Relaxed structures from a DFT study of Be on In's site at the coherent twin boundary on (111) in InAs (F-43m)

They can include metastable forms and reference structures, such as a clean host or a free molecule. Learned potentials proposed many of the starting structures, and made any amorphous part.

A guest at one site (As120BeIn119, charge -1), relaxed in r2SCAN:
240
Lattice="12.9594 -7.4821 0 0 14.9643 0 0 0 35.287" pbc="T T T"
As 12.958 -7.482 2.324
As 10.807 -3.751 2.621
As 6.48 -3.742 2.628
As 4.305 -0.002 2.621
As 8.638 0 2.628
As 2.15 3.731 2.621
As 6.477 3.741 2.627
As 10.803 3.754 2.621
As -0.001 7.484 2.627
As 4.319 7.483 2.628
As 8.652 7.48 2.621
As 2.154 11.236 2.621
In 2.084 -1.203 3.427
In -0.001 2.408 3.427
In 10.874 6.279 3.427
In 8.647 -4.992 3.494
In 10.801 -1.258 3.491
In 6.468 -1.242 3.491
In 4.312 2.49 3.493
In 8.648 2.502 3.491
In 2.157 6.224 3.491
In 6.49 6.24 3.491
In -0.001 9.985 3.493
In 4.31 9.984 3.491
As 8.642 -4.99 6.146
As 10.798 -1.251 6.143
As 2.142 -1.237 6.096
As 6.477 -1.245 6.143
As 0 2.473 6.096
As 4.317 2.492 6.146
As 8.643 2.495 6.143
As 2.16 6.231 6.143
As 6.482 6.237 6.143
As 10.817 6.245 6.096
As 0 9.979 6.146
As 4.316 9.977 6.143
In 10.808 -6.24 7.018
In 4.3 -2.483 7.001
In 8.636 -2.496 7.026
In 2.152 1.242 7.018
In 10.803 1.245 7.026
In 6.48 1.251 7.026
In 0 4.965 7.001
In 4.323 4.986 7.026
In 8.66 4.999 7.001
In 2.157 8.727 7.026
In 6.48 8.733 7.026
In 0 12.48 7.018
As 10.801 -6.237 9.682
As 4.313 -2.491 9.67
As 8.638 -2.495 9.688
As 2.159 1.245 9.682
As 6.482 1.248 9.688
As 10.801 1.244 9.687
As 0 4.979 9.67
As 4.323 4.987 9.688
As 8.647 4.991 9.67
As 2.159 8.726 9.688
As 6.479 8.73 9.688
As 0 12.47 9.682
In 8.641 -4.99 10.565
In 10.803 -1.253 10.562
In 2.158 -1.247 10.566
In 6.474 -1.249 10.562
In 0 2.491 10.566
In 4.319 2.492 10.565
In 8.642 2.498 10.562
In 2.157 6.229 10.562
In 6.486 6.233 10.562
In 10.801 6.235 10.566
In 0 9.976 10.565
In 4.318 9.98 10.562
As 8.642 -4.99 13.216
As 2.161 -1.248 13.217
As 6.479 -1.249 13.213
As 10.803 -1.25 13.213
As 0.002 2.493 13.217
As 4.321 2.492 13.216
As 8.642 2.495 13.213
As 2.16 6.233 13.213
As 6.483 6.233 13.214
As 10.801 6.234 13.217
As 0.002 9.976 13.216
As 4.321 9.977 13.214
In 6.481 -3.743 14.1
In 10.801 -3.742 14.101
In 0.001 -0.001 14.101
In 4.321 -0.001 14.101
In 8.641 -0.001 14.094
In 2.161 3.74 14.101
In 6.481 3.739 14.1
In 10.801 3.74 14.101
In 0.001 7.481 14.1
In 4.321 7.481 14.095
In 8.641 7.481 14.101
In 2.161 11.222 14.101
As 8.642 -0.001 16.746
As 4.322 7.481 16.746
As 6.482 -3.742 16.75
As 10.802 -3.742 16.751
As 0.002 -0.001 16.751
As 4.322 -0.001 16.751
As 2.162 3.74 16.751
As 6.481 3.74 16.75
As 10.801 3.74 16.751
As 0.002 7.482 16.75
As 8.641 7.481 16.751
As 2.162 11.222 16.751
In 10.801 -6.236 17.637
In 4.322 -2.496 17.637
In 8.641 -2.494 17.637
In 2.162 1.246 17.637
In 6.482 1.245 17.637
In 10.8 1.245 17.637
In 0.002 4.987 17.637
In 4.322 4.988 17.637
In 8.641 4.987 17.637
In 2.163 8.727 17.637
In 6.48 8.727 17.637
In 0.002 12.469 17.637
As 10.802 -6.236 20.285
As 4.322 -2.495 20.284
As 8.642 -2.494 20.285
As 2.162 1.246 20.284
As 6.482 1.245 20.285
As 10.8 1.247 20.285
As 0.002 4.988 20.284
As 4.321 4.989 20.285
As 8.641 4.987 20.285
As 2.163 8.729 20.285
As 6.481 8.728 20.285
As 0.002 12.47 20.285
In 8.641 -4.989 21.172
In 2.162 -1.248 21.173
In 6.481 -1.249 21.175
In 10.802 -1.247 21.175
In 0.002 2.494 21.173
In 4.321 2.493 21.172
In 8.64 2.494 21.175
In 2.16 6.235 21.175
In 6.481 6.233 21.175
In 10.801 6.234 21.173
In 0.001 9.975 21.172
In 4.322 9.976 21.175
As 8.642 -4.989 23.816
As 2.161 -1.247 23.817
As 6.48 -1.25 23.82
As 10.803 -1.246 23.82
As 0.001 2.495 23.817
As 4.319 2.493 23.816
As 8.638 2.496 23.82
As 2.158 6.236 23.82
As 6.481 6.233 23.82
As 10.8 6.235 23.817
As 0.001 9.978 23.816
As 4.323 9.978 23.82
In 6.485 -3.744 24.72
In 10.8 -3.742 24.714
In 0 0 24.711
In 4.32 0 24.714
In 8.64 0 24.71
In 2.16 3.741 24.714
In 6.475 3.738 24.72
In 10.8 3.741 24.714
In 0 7.488 24.72
In 4.32 7.482 24.71
In 8.64 7.482 24.715
In 2.16 11.223 24.714
As 6.494 -3.748 27.373
As 10.802 -3.739 27.366
As -0.001 0.001 27.361
As 4.318 -0.001 27.366
As 8.639 0.001 27.36
As 2.157 3.743 27.366
As 6.465 3.734 27.373
As 10.797 3.744 27.366
As -0.001 7.5 27.374
As 4.319 7.483 27.36
As 8.64 7.481 27.366
As 2.161 11.227 27.366
In 8.656 -4.996 28.277
In 2.157 -1.244 28.26
In 6.481 -1.249 28.25
In 10.801 -1.242 28.25
In 0 2.492 28.26
In 4.304 2.486 28.277
In 8.636 2.495 28.25
In 2.158 6.24 28.25
In 6.478 6.233 28.25
In 10.802 6.238 28.26
In 0 9.996 28.277
In 4.324 9.978 28.25
As 8.675 -5.008 30.923
As 12.958 -4.996 30.895
As 2.15 -1.241 30.895
As 6.481 -1.25 30.889
As 10.8 -1.241 30.889
As 4.281 2.474 30.923
As 8.633 2.495 30.889
As 12.958 2.538 30.923
As 2.157 6.241 30.889
As 6.475 6.233 30.889
As 10.806 6.241 30.895
As 4.323 9.977 30.889
In 4.311 -2.488 31.769
In 8.643 -2.501 31.772
In 6.469 1.249 31.772
In 10.803 1.256 31.772
In -0.001 4.981 31.769
In 4.315 4.981 31.772
In 8.646 4.994 31.769
In 2.154 8.738 31.772
In 6.488 8.731 31.772
In 10.835 -6.255 31.869
In 2.122 1.228 31.868
In -0.001 12.514 31.869
As 4.312 -2.489 34.408
As 8.673 -2.518 34.413
As 12.958 -2.5 34.408
As 6.438 1.231 34.413
As 10.803 1.292 34.413
As 4.283 4.963 34.413
As 8.644 4.993 34.408
As 6.519 8.713 34.414
As 2.153 8.774 34.413
As 11.046 -6.377 34.504
As 1.911 1.105 34.504
As 12.958 5.275 34.504
In 10.831 -3.842 35.256
In 6.48 -3.74 35.264
Be -0.001 0.002 35.276
In 4.213 0.024 35.256
In 8.639 0.002 35.267
In 2.125 3.64 35.256
In 6.477 3.741 35.264
In 10.871 3.823 35.256
In -0.001 7.485 35.264
In 4.319 7.483 35.267
In 8.744 7.506 35.256
In 2.087 11.305 35.256
